Relaxed structures from a DFT study of an adlayer of CH3 on Al/Co-terminated CoAl(110)

They can include metastable forms and reference structures, such as a clean host or a free molecule. Learned potentials proposed many of the starting structures, and made any amorphous part.

A slab (Al32C6Co32H18), relaxed in rev-vdW-DF2 with the first 32 atoms held:
88
Lattice="9.8332 0 0 -3.2777 9.2708 0 0 0 22.5" pbc="T T F"
Al 0 0 6
Co 2.458 0 6
Al 4.917 0 6
Co 7.375 0 6
Co -0.819 2.318 6
Al 1.639 2.318 6
Co 4.097 2.318 6
Al 6.555 2.318 6
Al -1.639 4.635 6
Co 0.819 4.635 6
Al 3.278 4.635 6
Co 5.736 4.635 6
Co -2.458 6.953 6
Al 0 6.953 6
Co 2.458 6.953 6
Al 4.917 6.953 6
Co 0.819 1.159 8.007
Al 3.278 1.159 8.007
Co 5.736 1.159 8.007
Al 8.194 1.159 8.007
Al 0 3.477 8.007
Co 2.458 3.477 8.007
Al 4.917 3.477 8.007
Co 7.375 3.477 8.007
Co -0.819 5.794 8.007
Al 1.639 5.794 8.007
Co 4.097 5.794 8.007
Al 6.555 5.794 8.007
Al -1.639 8.112 8.007
Co 0.819 8.112 8.007
Al 3.278 8.112 8.007
Co 5.736 8.112 8.007
Co 2.479 0.001 10.008
Al 4.933 0.01 10.041
Al 1.631 2.317 9.985
Co 4.097 2.317 9.987
Al 6.552 2.318 9.981
Co 9.011 2.313 9.997
Co 0.796 4.638 9.982
Al 3.25 4.635 10.022
Co 5.719 4.636 9.985
Al 8.166 4.643 10.029
Co -2.464 6.965 10.01
Co 2.465 6.956 10.004
Co 4.113 9.267 10.007
Al 0.013 0.007 10.062
Al -0.01 6.964 10.065
Al 4.905 6.957 10.063
Co 2.296 3.45 11.948
Al 3.305 1.19 12.044
Co 0.826 1.307 11.996
Co 5.746 1.315 11.97
Co 7.219 3.452 11.951
Al -0.131 3.562 12.036
Al 4.787 3.559 12.039
Co -0.926 5.789 12.042
Al 1.562 5.803 12.006
Co 3.987 5.771 12.022
Al 6.481 5.804 12.028
Co 0.857 8.203 12.049
Al 8.218 1.155 12.051
Al 3.25 8.133 12.086
Co 5.728 8.148 12.098
Al -1.632 8.153 12.073
C 6.983 2.042 13.616
C 2.067 2.066 13.624
H 1.079 1.63 13.945
H 7.046 3.127 13.912
C -0.462 5.09 13.94
C 4.443 5.074 13.928
H 5.998 1.686 14.006
H 2.067 3.12 13.994
C 1.654 8.166 13.964
C 5.81 8.209 14.136
H 2.832 1.532 14.227
H 7.751 1.524 14.227
H -0.425 4.022 14.254
H 4.505 4.01 14.254
H 2.727 8.115 14.264
H 0.441 5.536 14.391
H 5.329 5.556 14.373
H -1.338 5.495 14.474
H 3.552 5.46 14.451
H 1.198 7.293 14.458
H 6.619 7.566 14.525
H 1.283 9.072 14.465
H 6.001 9.215 14.543
H 4.872 7.839 14.581

A slab (Al32C7Co32H21), relaxed in rev-vdW-DF2 with the first 32 atoms held:
92
Lattice="9.8332 0 0 -3.2777 9.2708 0 0 0 22.5" pbc="T T F"
Al 0 0 6
Co 2.458 0 6
Al 4.917 0 6
Co 7.375 0 6
Co -0.819 2.318 6
Al 1.639 2.318 6
Co 4.097 2.318 6
Al 6.555 2.318 6
Al -1.639 4.635 6
Co 0.819 4.635 6
Al 3.278 4.635 6
Co 5.736 4.635 6
Co -2.458 6.953 6
Al 0 6.953 6
Co 2.458 6.953 6
Al 4.917 6.953 6
Co 0.819 1.159 8.007
Al 3.278 1.159 8.007
Co 5.736 1.159 8.007
Al 8.194 1.159 8.007
Al 0 3.477 8.007
Co 2.458 3.477 8.007
Al 4.917 3.477 8.007
Co 7.375 3.477 8.007
Co -0.819 5.794 8.007
Al 1.639 5.794 8.007
Co 4.097 5.794 8.007
Al 6.555 5.794 8.007
Al -1.639 8.112 8.007
Co 0.819 8.112 8.007
Al 3.278 8.112 8.007
Co 5.736 8.112 8.007
Co 2.435 0.011 9.995
Al 4.909 0.012 10.032
Co 4.101 2.307 10.003
Al 6.565 2.324 10.029
Co 9.01 2.311 10.007
Al -1.616 4.632 10.025
Co 0.848 4.624 9.99
Al 3.286 4.639 10.037
Co 5.735 4.644 9.983
Co -2.442 6.938 9.995
Al 0.007 6.961 10.028
Co 2.436 6.967 10.003
Al 4.913 6.954 9.989
Co 4.095 9.266 9.99
Al 6.542 9.257 10.046
Al 1.642 2.311 10.07
Co 5.778 1.202 12.008
Al 0.048 3.467 12.023
Al 4.943 3.498 12.008
Co 7.424 3.508 11.994
Al 6.629 5.732 12.026
Co -0.742 5.815 12.002
Co 4.165 5.845 11.965
Co 5.695 7.989 11.987
Al -1.657 8.11 12.032
Al 3.248 8.136 12.02
Co 0.818 8.157 12.007
Co 0.744 1.106 12.091
Al 3.255 1.142 12.071
Al 8.168 1.129 12.069
Co 2.534 3.5 12.087
Al 1.65 5.78 12.063
C 4.5 7.223 13.615
H 4.387 6.116 13.84
C 6.503 1.071 13.931
C 6.842 4.253 13.862
C -0.025 5.557 13.912
C 0.363 8.743 13.925
C 0.616 0.958 14.12
C 2.648 3.619 14.119
H 5.471 7.507 14.078
H 6.951 5.296 14.231
H 3.727 7.712 14.237
H 3.753 0.505 14.313
H 7.55 1.195 14.285
H 5.88 3.912 14.286
H -0.147 4.547 14.34
H 0.954 5.908 14.296
H 6.152 0.147 14.412
H 5.959 1.903 14.399
H 7.647 3.702 14.375
H -0.765 6.215 14.395
H 1.181 8.178 14.403
H -0.583 8.373 14.354
H -0.066 1.724 14.53
H 3.376 2.892 14.521
H 2.947 4.603 14.512
H -3.013 9.258 14.504
H 1.602 1.155 14.561
H 1.677 3.362 14.563

A slab (Al32C7Co32H21), relaxed in rev-vdW-DF2 with the first 32 atoms held:
92
Lattice="9.8332 0 0 -3.2777 9.2708 0 0 0 22.5" pbc="T T F"
Al 0 0 6
Co 2.458 0 6
Al 4.917 0 6
Co 7.375 0 6
Co -0.819 2.318 6
Al 1.639 2.318 6
Co 4.097 2.318 6
Al 6.555 2.318 6
Al -1.639 4.635 6
Co 0.819 4.635 6
Al 3.278 4.635 6
Co 5.736 4.635 6
Co -2.458 6.953 6
Al 0 6.953 6
Co 2.458 6.953 6
Al 4.917 6.953 6
Co 0.819 1.159 8.007
Al 3.278 1.159 8.007
Co 5.736 1.159 8.007
Al 8.194 1.159 8.007
Al 0 3.477 8.007
Co 2.458 3.477 8.007
Al 4.917 3.477 8.007
Co 7.375 3.477 8.007
Co -0.819 5.794 8.007
Al 1.639 5.794 8.007
Co 4.097 5.794 8.007
Al 6.555 5.794 8.007
Al -1.639 8.112 8.007
Co 0.819 8.112 8.007
Al 3.278 8.112 8.007
Co 5.736 8.112 8.007
Co 2.439 0.019 9.988
Al 4.916 0.023 10.023
Al 1.637 2.321 10.028
Co 4.109 2.314 10.006
Al 6.573 2.319 10.03
Co 8.998 2.31 10.018
Al -1.626 4.637 10.036
Co 0.836 4.635 9.989
Co 5.733 4.636 9.996
Al 3.286 4.652 9.998
Al 4.9 6.933 10.006
Co 7.375 6.939 10.01
Al -0.007 6.973 10.025
Co 2.435 6.962 9.994
Co 4.105 9.261 10.017
Al 6.546 9.261 10.045
Al 3.266 1.162 12.041
Co 5.789 1.223 12.01
Al 0.033 3.477 11.997
Al 4.937 3.482 11.994
Co 7.408 3.546 12.048
Co 2.492 3.566 11.963
Al 6.595 5.742 12.029
Co -0.758 5.845 12.015
Al 1.582 5.847 12.03
Co 5.703 7.968 11.999
Al -1.656 8.133 12.018
Al 3.229 8.085 11.983
Co 0.826 8.209 12.011
Al 8.221 1.126 12.085
Co 0.811 1.167 12.062
Co 4.058 5.766 12.103
C 4.566 7.29 13.647
H 2.604 3.595 13.71
C 3.56 4.258 13.651
C 6.948 1.306 13.823
H 5.506 7.961 13.764
C 7.024 4.489 13.902
C 0.164 5.601 13.881
H 5.847 1.179 13.982
C 0.523 8.827 13.958
C 0.773 1.16 14.111
H 4.306 3.649 14.205
H 6.913 5.559 14.193
H 1.126 6.038 14.229
H 3.776 7.849 14.194
H 7.433 0.463 14.34
H 3.701 0.609 14.298
H 0.151 4.581 14.306
H 3.3 5.078 14.336
H 4.8 6.441 14.302
H 7.23 2.213 14.361
H 6.186 3.98 14.4
H 7.957 4.198 14.4
H -0.591 6.203 14.408
H -0.341 8.313 14.41
H 0.788 0.141 14.532
H -0.127 1.65 14.52
H 1.637 1.697 14.533
H 1.434 8.466 14.464

A slab (Al32C7Co32H21), relaxed in rev-vdW-DF2 with the first 32 atoms held:
92
Lattice="9.8332 0 0 -3.2777 9.2708 0 0 0 22.5" pbc="T T F"
Al 0 0 6
Co 2.458 0 6
Al 4.917 0 6
Co 7.375 0 6
Co -0.819 2.318 6
Al 1.639 2.318 6
Co 4.097 2.318 6
Al 6.555 2.318 6
Al -1.639 4.635 6
Co 0.819 4.635 6
Al 3.278 4.635 6
Co 5.736 4.635 6
Co -2.458 6.953 6
Al 0 6.953 6
Co 2.458 6.953 6
Al 4.917 6.953 6
Co 0.819 1.159 8.007
Al 3.278 1.159 8.007
Co 5.736 1.159 8.007
Al 8.194 1.159 8.007
Al 0 3.477 8.007
Co 2.458 3.477 8.007
Al 4.917 3.477 8.007
Co 7.375 3.477 8.007
Co -0.819 5.794 8.007
Al 1.639 5.794 8.007
Co 4.097 5.794 8.007
Al 6.555 5.794 8.007
Al -1.639 8.112 8.007
Co 0.819 8.112 8.007
Al 3.278 8.112 8.007
Co 5.736 8.112 8.007
Co 7.346 0.011 9.99
Al 9.81 0.003 10.025
Co -0.815 2.325 10.007
Al 1.629 2.311 10.029
Co 4.093 2.329 10.003
Al -1.626 4.649 10.046
Co 0.821 4.64 9.991
Al 3.285 4.623 10.032
Co 5.759 4.624 9.995
Co 2.481 6.939 10.003
Al 4.909 6.944 10.028
Al 0.003 6.953 9.989
Co 7.358 6.968 9.995
Co -0.819 9.262 9.982
Al 1.63 9.267 10.037
Al 6.552 2.324 10.07
Co 0.768 1.125 11.995
Al 3.252 1.137 12.006
Al 8.145 1.169 12.021
Co 2.414 3.432 12.007
Co 4.096 5.745 12.007
Al 1.667 5.77 12.019
Al 6.574 5.796 12.03
Co -0.779 5.917 11.987
Co 0.751 8.061 11.966
Co 5.656 8.088 12.003
Al -1.713 8.174 12.026
Co 5.661 1.135 12.086
Al 0.025 3.506 12.07
Al 4.939 3.493 12.072
Co 7.449 3.53 12.09
Al 3.266 8.126 12.065
C 0.417 6.684 13.615
H 0.529 7.791 13.839
C 1.34 0.374 13.864
C 1.677 3.555 13.928
C 4.541 5.145 13.924
C 4.93 8.332 13.912
C 5.547 1.014 14.119
C 7.578 3.676 14.12
H -0.555 6.399 14.077
H 1.19 6.195 14.237
H -2.048 8.602 14.232
H 8.331 0.069 14.343
H 2.302 0.715 14.288
H 0.631 3.422 14.281
H 4.43 4.111 14.31
H 3.949 7.982 14.293
H 0.533 0.923 14.377
H 2.226 2.726 14.396
H 2.02 4.481 14.411
H 5.486 5.516 14.354
H 3.72 5.706 14.401
H 5.664 7.668 14.394
H 5.25 0.03 14.512
H 4.818 1.74 14.522
H 8.255 2.905 14.53
H 7.934 4.644 14.504
H 6.518 1.272 14.564
H 6.59 3.484 14.561

A slab (Al32C7Co32H21), relaxed in rev-vdW-DF2 with the first 32 atoms held:
92
Lattice="9.8332 0 0 -3.2777 9.2708 0 0 0 22.5" pbc="T T F"
Al 0 0 6
Co 2.458 0 6
Al 4.917 0 6
Co 7.375 0 6
Co -0.819 2.318 6
Al 1.639 2.318 6
Co 4.097 2.318 6
Al 6.555 2.318 6
Al -1.639 4.635 6
Co 0.819 4.635 6
Al 3.278 4.635 6
Co 5.736 4.635 6
Co -2.458 6.953 6
Al 0 6.953 6
Co 2.458 6.953 6
Al 4.917 6.953 6
Co 0.819 1.159 8.007
Al 3.278 1.159 8.007
Co 5.736 1.159 8.007
Al 8.194 1.159 8.007
Al 0 3.477 8.007
Co 2.458 3.477 8.007
Al 4.917 3.477 8.007
Co 7.375 3.477 8.007
Co -0.819 5.794 8.007
Al 1.639 5.794 8.007
Co 4.097 5.794 8.007
Al 6.555 5.794 8.007
Al -1.639 8.112 8.007
Co 0.819 8.112 8.007
Al 3.278 8.112 8.007
Co 5.736 8.112 8.007
Al 0.008 0.011 10.047
Al 1.635 2.321 9.969
Co 4.1 2.315 9.984
Al 6.55 2.317 9.976
Co 9.009 2.314 9.985
Co 0.796 4.64 9.972
Al 3.256 4.636 10.008
Co 5.724 4.639 9.977
Al 8.167 4.636 10.019
Co -2.453 6.965 10.018
Co 2.447 6.972 10.029
Co -0.797 9.267 10.036
Co 4.102 9.269 10.011
Al 4.92 0.004 10.073
Al -0.011 6.965 10.083
Al 4.909 6.96 10.058
Co 7.214 3.448 11.936
Co 2.309 3.465 11.923
Al 3.312 1.212 12.026
Al 8.224 1.164 12.044
Co 0.832 1.319 11.956
Co 5.735 1.327 11.98
Al -0.123 3.538 12.017
Al 4.796 3.562 12.029
Co -0.923 5.726 12.04
Al 1.58 5.769 11.98
Co 4.004 5.758 12.008
Al 6.481 5.808 12.02
Al 3.265 8.137 12.056
Al -1.656 8.162 12.061
Co 5.74 8.163 12.072
Co 0.808 8.141 12.242
C 6.996 2.036 13.621
C 2.069 2.109 13.583
H 5.995 1.639 13.945
H 1.086 1.697 13.938
H 2.069 3.191 13.885
C -0.495 4.88 13.91
C 4.448 5.088 13.92
C 2.129 8.002 13.941
C -0.543 8.191 13.936
H 7.017 3.093 13.981
H 3.228 7.872 14.078
C 5.826 8.271 14.108
H -1.634 8.359 14.095
H 7.747 1.491 14.231
H 2.844 1.636 14.219
H -0.403 3.807 14.198
H 4.519 4.027 14.251
H 0.388 5.352 14.377
H 3.552 5.467 14.439
H 5.327 5.58 14.37
H -1.397 5.209 14.45
H 1.74 7.114 14.464
H -0.336 7.261 14.471
H 6.382 7.414 14.527
H 1.888 8.896 14.53
H -0.099 9.023 14.495
H 6.322 9.181 14.488
H 4.839 8.241 14.597

A slab (Al32C8Co32H24), relaxed in rev-vdW-DF2 with the first 32 atoms held:
96
Lattice="9.8332 0 0 -3.2777 9.2708 0 0 0 22.5" pbc="T T F"
Al 0 0 6
Co 2.458 0 6
Al 4.917 0 6
Co 7.375 0 6
Co -0.819 2.318 6
Al 1.639 2.318 6
Co 4.097 2.318 6
Al 6.555 2.318 6
Al -1.639 4.635 6
Co 0.819 4.635 6
Al 3.278 4.635 6
Co 5.736 4.635 6
Co -2.458 6.953 6
Al 0 6.953 6
Co 2.458 6.953 6
Al 4.917 6.953 6
Co 0.819 1.159 8.007
Al 3.278 1.159 8.007
Co 5.736 1.159 8.007
Al 8.194 1.159 8.007
Al 0 3.477 8.007
Co 2.458 3.477 8.007
Al 4.917 3.477 8.007
Co 7.375 3.477 8.007
Co -0.819 5.794 8.007
Al 1.639 5.794 8.007
Co 4.097 5.794 8.007
Al 6.555 5.794 8.007
Al -1.639 8.112 8.007
Co 0.819 8.112 8.007
Al 3.278 8.112 8.007
Co 5.736 8.112 8.007
Co 2.434 0.017 9.989
Al 4.905 0.007 10.033
Al 9.822 0.009 10.032
Al 1.627 2.325 10.033
Co 4.111 2.308 9.999
Al 6.545 2.326 10.032
Co 8.989 2.335 9.99
Co 0.833 4.626 9.999
Al 3.267 4.644 10.032
Al 8.183 4.643 10.033
Co 5.712 4.653 9.989
Co -2.445 6.944 9.998
Al -0.011 6.962 10.033
Co 2.434 6.97 9.99
Al 4.905 6.961 10.032
Co 4.111 9.261 9.998
Al 3.232 1.188 12.034
Co 5.73 1.163 11.982
Al 8.152 1.193 12.034
Al -0.046 3.506 12.035
Co 2.452 3.481 11.982
Al 4.874 3.51 12.034
Co -0.826 5.798 11.982
Al 1.596 5.828 12.034
Al 6.509 5.823 12.034
Al -1.682 8.146 12.033
Al 3.232 8.141 12.035
Co 5.73 8.116 11.982
Co 0.741 1.214 12.054
Co 7.297 3.531 12.054
Co 4.019 5.849 12.054
Co 0.741 8.167 12.054
C 6.557 0.576 13.796
C 3.278 2.895 13.797
C 0.001 5.211 13.796
C 6.556 7.53 13.796
C 0.61 1.306 14.08
C 7.164 3.623 14.08
C 3.887 5.941 14.08
C 0.609 8.259 14.08
H 7.497 0.98 14.221
H 3.209 1.875 14.222
H 4.218 3.3 14.221
H -0.068 4.191 14.222
H 0.941 5.615 14.221
H 6.487 6.51 14.221
H -2.337 7.935 14.221
H 3.21 8.826 14.221
H 5.748 1.149 14.278
H 2.469 3.469 14.28
H -0.808 5.785 14.279
H 5.747 8.104 14.28
H 3.987 -0.001 14.503
H 1.441 0.715 14.504
H -0.311 0.876 14.504
H 0.712 2.316 14.504
H 7.995 3.034 14.505
H 6.242 3.194 14.503
H 7.264 4.634 14.503
H 4.719 5.351 14.504
H 2.968 5.511 14.504
H 3.989 6.951 14.504
H 1.439 7.669 14.505
H -0.312 7.83 14.503

A slab (Al32C8Co32H24), relaxed in rev-vdW-DF2 with the first 32 atoms held:
96
Lattice="9.8332 0 0 -3.2777 9.2708 0 0 0 22.5" pbc="T T F"
Al 0 0 6
Co 2.458 0 6
Al 4.917 0 6
Co 7.375 0 6
Co -0.819 2.318 6
Al 1.639 2.318 6
Co 4.097 2.318 6
Al 6.555 2.318 6
Al -1.639 4.635 6
Co 0.819 4.635 6
Al 3.278 4.635 6
Co 5.736 4.635 6
Co -2.458 6.953 6
Al 0 6.953 6
Co 2.458 6.953 6
Al 4.917 6.953 6
Co 0.819 1.159 8.007
Al 3.278 1.159 8.007
Co 5.736 1.159 8.007
Al 8.194 1.159 8.007
Al 0 3.477 8.007
Co 2.458 3.477 8.007
Al 4.917 3.477 8.007
Co 7.375 3.477 8.007
Co -0.819 5.794 8.007
Al 1.639 5.794 8.007
Co 4.097 5.794 8.007
Al 6.555 5.794 8.007
Al -1.639 8.112 8.007
Co 0.819 8.112 8.007
Al 3.278 8.112 8.007
Co 5.736 8.112 8.007
Co 2.435 0.016 9.99
Al 4.906 0.007 10.033
Al 9.823 0.007 10.033
Al 1.629 2.325 10.033
Co 4.112 2.307 9.999
Al 6.545 2.325 10.033
Co 8.99 2.334 9.99
Co 0.834 4.625 9.999
Al 3.268 4.643 10.033
Al 8.184 4.643 10.033
Co 5.713 4.652 9.99
Co -2.443 6.943 9.999
Al -0.01 6.96 10.033
Co 2.435 6.97 9.99
Al 4.907 6.961 10.033
Co 4.112 9.26 9.999
Al 3.231 1.188 12.035
Co 5.729 1.163 11.981
Al 8.152 1.193 12.035
Al -0.046 3.506 12.036
Co 2.452 3.482 11.98
Al 4.873 3.51 12.036
Co -0.826 5.798 11.981
Al 1.596 5.828 12.035
Al 6.509 5.823 12.035
Al -1.683 8.146 12.036
Al 3.232 8.142 12.036
Co 5.73 8.117 11.98
Co 0.742 1.215 12.054
Co 7.296 3.531 12.054
Co 4.02 5.851 12.054
Co 0.741 8.167 12.055
C 6.555 0.575 13.796
C 3.286 2.898 13.793
C 0.001 5.209 13.795
C 6.563 7.534 13.795
C 0.622 1.305 14.081
C 7.17 3.618 14.081
C 3.9 5.94 14.081
C 0.616 8.252 14.082
H 7.495 0.983 14.219
H 3.216 1.877 14.217
H 4.231 3.296 14.215
H -0.058 4.186 14.217
H 0.94 5.617 14.219
H 6.492 6.513 14.218
H -2.325 7.932 14.216
H 3.219 8.823 14.218
H 5.745 1.139 14.289
H 2.484 3.474 14.285
H -0.81 5.773 14.287
H 5.761 8.11 14.287
H 1.448 0.707 14.505
H -0.303 0.885 14.506
H 0.733 2.315 14.504
H 8.009 3.039 14.504
H 6.256 3.176 14.505
H 7.257 4.63 14.506
H 4.726 5.342 14.505
H 2.976 5.52 14.506
H 4.011 6.95 14.504
H 1.456 7.673 14.503
H -0.298 7.808 14.505
H 0.702 9.263 14.507

A slab (Al32C8Co32H24), relaxed in rev-vdW-DF2 with the first 32 atoms held:
96
Lattice="9.8332 0 0 -3.2777 9.2708 0 0 0 22.5" pbc="T T F"
Al 0 0 6
Co 2.458 0 6
Al 4.917 0 6
Co 7.375 0 6
Co -0.819 2.318 6
Al 1.639 2.318 6
Co 4.097 2.318 6
Al 6.555 2.318 6
Al -1.639 4.635 6
Co 0.819 4.635 6
Al 3.278 4.635 6
Co 5.736 4.635 6
Co -2.458 6.953 6
Al 0 6.953 6
Co 2.458 6.953 6
Al 4.917 6.953 6
Co 0.819 1.159 8.007
Al 3.278 1.159 8.007
Co 5.736 1.159 8.007
Al 8.194 1.159 8.007
Al 0 3.477 8.007
Co 2.458 3.477 8.007
Al 4.917 3.477 8.007
Co 7.375 3.477 8.007
Co -0.819 5.794 8.007
Al 1.639 5.794 8.007
Co 4.097 5.794 8.007
Al 6.555 5.794 8.007
Al -1.639 8.112 8.007
Co 0.819 8.112 8.007
Al 3.278 8.112 8.007
Co 5.736 8.112 8.007
Al 4.906 0.007 10.032
Co 7.352 0.016 9.991
Al 9.822 0.007 10.033
Co -0.805 2.308 9.999
Al 1.628 2.325 10.033
Co 4.074 2.334 9.99
Al 6.544 2.325 10.033
Al 3.267 4.643 10.033
Co 5.751 4.625 10
Al 8.184 4.643 10.033
Co 0.796 4.652 9.991
Co 2.472 6.943 10.001
Al -0.011 6.96 10.033
Al 4.906 6.96 10.033
Co 7.352 6.97 9.991
Co -0.805 9.261 10
Co 0.813 1.162 11.98
Al 3.235 1.192 12.034
Al 8.148 1.187 12.036
Al -0.043 3.51 12.035
Al 4.871 3.505 12.036
Co 7.368 3.479 11.98
Al 1.592 5.822 12.037
Co 4.091 5.797 11.98
Al 6.512 5.827 12.036
Al -1.685 8.14 12.036
Co 0.813 8.115 11.979
Al 3.236 8.145 12.036
Co 5.657 1.213 12.054
Co 2.379 3.53 12.054
Co -0.899 5.848 12.055
Co 5.657 8.166 12.056
C 1.644 0.569 13.791
C 8.197 2.889 13.793
C 4.919 5.209 13.794
C 1.644 7.523 13.79
C 5.537 1.292 14.082
C 2.26 3.609 14.081
C -1.018 5.929 14.083
C 5.538 8.249 14.083
H 2.587 0.971 14.214
H 8.131 1.866 14.214
H -0.694 3.291 14.216
H 4.855 4.186 14.215
H 5.861 5.612 14.217
H 1.578 6.5 14.212
H 2.587 7.925 14.213
H -1.697 8.816 14.211
H 0.837 1.136 14.285
H 7.39 3.459 14.286
H 4.112 5.777 14.286
H 0.838 8.093 14.283
H 6.372 0.703 14.501
H 4.62 0.859 14.507
H 5.638 2.302 14.509
H 3.095 3.021 14.5
H 1.342 3.175 14.507
H 2.36 4.618 14.509
H -0.185 5.336 14.502
H -1.937 5.498 14.508
H -0.912 6.937 14.51
H 6.372 7.66 14.503
H 4.621 7.814 14.508
H 5.637 9.258 14.511

A slab (Al32C8Co32H24), relaxed in rev-vdW-DF2 with the first 32 atoms held:
96
Lattice="9.8332 0 0 -3.2777 9.2708 0 0 0 22.5" pbc="T T F"
Al 0 0 6
Co 2.458 0 6
Al 4.917 0 6
Co 7.375 0 6
Co -0.819 2.318 6
Al 1.639 2.318 6
Co 4.097 2.318 6
Al 6.555 2.318 6
Al -1.639 4.635 6
Co 0.819 4.635 6
Al 3.278 4.635 6
Co 5.736 4.635 6
Co -2.458 6.953 6
Al 0 6.953 6
Co 2.458 6.953 6
Al 4.917 6.953 6
Co 0.819 1.159 8.007
Al 3.278 1.159 8.007
Co 5.736 1.159 8.007
Al 8.194 1.159 8.007
Al 0 3.477 8.007
Co 2.458 3.477 8.007
Al 4.917 3.477 8.007
Co 7.375 3.477 8.007
Co -0.819 5.794 8.007
Al 1.639 5.794 8.007
Co 4.097 5.794 8.007
Al 6.555 5.794 8.007
Al -1.639 8.112 8.007
Co 0.819 8.112 8.007
Al 3.278 8.112 8.007
Co 5.736 8.112 8.007
Co 7.359 0.01 9.999
Co -0.797 2.301 9.99
Al 1.649 2.31 10.033
Co 4.082 2.328 10
Al 6.565 2.31 10.033
Al -1.629 4.628 10.033
Co 0.804 4.646 9.999
Al 3.287 4.628 10.033
Co 5.759 4.619 9.99
Al 0.009 6.945 10.033
Co 2.481 6.937 9.99
Al 4.926 6.946 10.033
Co 7.359 6.964 9.999
Al -3.268 9.263 10.033
Co -0.797 9.255 9.99
Al 1.648 9.263 10.033
Al 3.321 1.123 12.037
Al 8.241 1.128 12.035
Co 5.742 1.152 11.98
Al 0.044 3.442 12.037
Al 4.964 3.446 12.036
Co 2.464 3.47 11.98
Co -0.814 5.788 11.981
Al 1.686 5.763 12.035
Al 6.6 5.76 12.036
Al -1.592 8.081 12.035
Al 3.322 8.077 12.036
Co 5.742 8.105 11.981
Co 0.898 1.1 12.056
Co 7.453 3.418 12.056
Co 4.176 5.736 12.056
Co 0.898 8.053 12.056
C 4.907 1.736 13.791
C 1.631 4.051 13.793
C -1.645 6.368 13.795
C 4.908 8.688 13.793
C 1.014 1.012 14.083
C 7.569 3.328 14.084
C 4.292 5.648 14.084
C 1.015 7.967 14.084
H 8.248 0.441 14.213
H 3.962 1.336 14.21
H 4.969 2.759 14.211
H 0.687 3.651 14.213
H 1.694 5.075 14.214
H 7.243 5.969 14.214
H -1.583 7.392 14.215
H 3.962 8.289 14.212
H 5.708 1.167 14.291
H 2.433 3.482 14.293
H -0.844 5.799 14.295
H 5.709 8.119 14.293
H 0.915 0.001 14.507
H 1.933 1.443 14.509
H 0.18 1.599 14.506
H 7.467 2.318 14.507
H 8.489 3.757 14.509
H 6.736 3.918 14.506
H 4.191 4.638 14.507
H 5.212 6.078 14.509
H 3.459 6.238 14.506
H 0.916 6.955 14.507
H 1.933 8.398 14.509
H 0.18 8.554 14.506

A slab (Al32C9Co32H27), relaxed in rev-vdW-DF2 with the first 32 atoms held:
100
Lattice="9.8332 0 0 -3.2777 9.2708 0 0 0 22.5" pbc="T T F"
Al 0 0 6
Co 2.458 0 6
Al 4.917 0 6
Co 7.375 0 6
Co -0.819 2.318 6
Al 1.639 2.318 6
Co 4.097 2.318 6
Al 6.555 2.318 6
Al -1.639 4.635 6
Co 0.819 4.635 6
Al 3.278 4.635 6
Co 5.736 4.635 6
Co -2.458 6.953 6
Al 0 6.953 6
Co 2.458 6.953 6
Al 4.917 6.953 6
Co 0.819 1.159 8.007
Al 3.278 1.159 8.007
Co 5.736 1.159 8.007
Al 8.194 1.159 8.007
Al 0 3.477 8.007
Co 2.458 3.477 8.007
Al 4.917 3.477 8.007
Co 7.375 3.477 8.007
Co -0.819 5.794 8.007
Al 1.639 5.794 8.007
Co 4.097 5.794 8.007
Al 6.555 5.794 8.007
Al -1.639 8.112 8.007
Co 0.819 8.112 8.007
Al 3.278 8.112 8.007
Co 5.736 8.112 8.007
Co 5.731 4.65 9.948
Al 4.916 6.958 9.946
Co 2.444 0.01 10.038
Al 4.917 0.004 10.011
Co 4.086 2.315 10.017
Al 6.566 2.326 9.986
Al -1.626 4.636 10.02
Co 0.837 4.614 10.03
Al 3.271 4.628 10.035
Co 2.439 6.943 9.984
Co -2.439 6.964 9.991
Co 4.101 9.269 9.972
Al 1.639 2.31 10.115
Co 9.014 2.308 10.057
Al 0.009 6.956 10.051
Al -3.277 9.266 10.06
Co 5.795 1.219 11.921
Al 4.959 3.53 11.945
Co 4.198 5.846 11.889
Co 5.666 7.971 11.933
Al 8.162 1.082 12.036
Al 3.31 1.166 12.038
Al 0.004 3.45 12.048
Co 7.345 3.506 11.968
Co -0.784 5.771 12.038
Al 1.643 5.781 12.045
Al 6.633 5.753 11.971
Al 3.248 8.107 11.969
Co 0.889 8.164 12.032
Al -1.607 8.09 12.054
Co 0.725 1.097 12.236
Co 2.582 3.503 12.241
C 4.478 7.213 13.573
C 6.848 1.228 13.757
H 5.749 1.385 13.844
C 6.567 4.246 13.767
H 4.377 6.107 13.77
C 0.015 2.19 13.915
C 3.326 2.344 13.916
C 2.185 4.75 13.917
C -2.176 9.056 13.912
H -0.486 3.178 14.028
H 3.613 1.278 14.057
H 6.434 5.303 14.082
C -0.79 5.808 14.063
H 1.87 5.809 14.058
H 5.421 7.489 14.083
H -1.739 8.045 14.081
C 1.13 8.322 14.051
H 5.666 3.759 14.182
H 3.671 7.671 14.181
H 7.093 0.314 14.317
H 7.274 2.071 14.301
H 9.139 1.523 14.416
H 4.183 2.874 14.357
H 7.412 3.909 14.382
H 3.143 4.717 14.447
H -3.155 8.989 14.396
H 1.67 9.193 14.434
H 1.753 0.427 14.519
H 1.435 4.206 14.505
H -0.702 4.815 14.529
H -1.72 6.226 14.48
H 0.019 6.405 14.484
H 1.652 7.463 14.508
H 0.144 8.341 14.534
H 0.893 2.249 14.561
H 2.496 2.479 14.615
